Relaxed structures from a DFT study of these cases:
- solid Sn(C7H5O2)(Me)3 (C7H5O2 has SMILES O=c1cccccc1[O-]); molecular crystal, 4 formula units per primitive cell
- gaseous Sn(C7H5O2)(Me)3 (C7H5O2 has SMILES O=c1cccccc1[O-]); 4 formula units per primitive cell

They can include metastable forms, forms that only their symmetry keeps from distorting, and reference structures, such as a clean host or a free molecule. Many lattices were held, and may come from another functional.

The crystal (SnC10H14O2), relaxed in rev-vdW-DF2 with the lattice free:
{"group": "P2_1/c", "cell": {"a": 10.413, "b": 8.551, "c": 12.266, "beta": 100.09}, "sites": [["C", "4e", 0.039, 0.2228, 0.7886], ["C", "4e", 0.0652, 0.1704, 0.3752], ["C", "4e", 0.1034, 0.1988, 0.6992], ["C", "4e", 0.1656, 0.0577, 0.4004], ["C", "4e", 0.1914, 0.608, 0.4705], ["C", "4e", 0.2116, 0.2199, 0.1765], ["C", "4e", 0.2696, 0.0274, 0.3357], ["C", "4e", 0.2835, 0.1005, 0.2357], ["C", "4e", 0.3524, 0.6196, 0.1914], ["C", "4e", 0.4708, 0.2056, 0.99], ["H", "4e", 0.001, 0.6707, 0.0645], ["H", "4e", 0.0451, 0.6464, 0.7087], ["H", "4e", 0.0655, 0.1072, 0.6402], ["H", "4e", 0.1151, 0.606, 0.5221], ["H", "4e", 0.1461, 0.6339, 0.3845], ["H", "4e", 0.2391, 0.007, 0.9733], ["H", "4e", 0.2465, 0.2438, 0.6012], ["H", "4e", 0.2553, 0.597, 0.2116], ["H", "4e", 0.3669, 0.0565, 0.2015], ["H", "4e", 0.4051, 0.7048, 0.2499], ["H", "4e", 0.4076, 0.5093, 0.1952], ["H", "4e", 0.4136, 0.1921, 0.5069], ["H", "4e", 0.423, 0.1487, 0.913], ["H", "4e", 0.4782, 0.1228, 0.0593], ["O", "4e", 0.1702, 0.5274, 0.988], ["O", "4e", 0.3552, 0.5775, 0.8766], ["Sn", "4e", 0.3346, 0.7125, 0.0252]]}

A free molecule (10 C, 14 H, 2 O and 1 Sn atoms), relaxed in rev-vdW-DF2:
27
pbc="F F F"
H 2.785 2.944 -3.308
H 1.528 4.069 -1.667
H 2.941 0.617 -3.645
H 0.152 3.184 0.003
H 1.915 -1.117 -2.465
H -2.779 -0.796 3.43
H -1.586 0.542 3.452
H -2.982 0.609 2.337
H 0.831 -3.005 1.623
H 0.045 -2.672 3.21
H 1.277 -1.549 2.56
H -2.865 -1.348 -0.748
H -3.294 -2.51 0.542
H -1.94 -2.871 -0.591
O -0.49 0.922 0.67
O 0.376 -1.197 -0.543
C 2.208 2.317 -2.624
C 1.464 2.977 -1.652
C 2.297 0.934 -2.819
C 0.64 2.457 -0.653
C 1.692 -0.102 -2.124
C 0.317 1.128 -0.329
C 0.807 -0.088 -1.015
C -2.249 -0.057 2.811
C 0.452 -2.224 2.292
C -2.463 -2.083 -0.036
Sn -1.079 -1.08 1.285
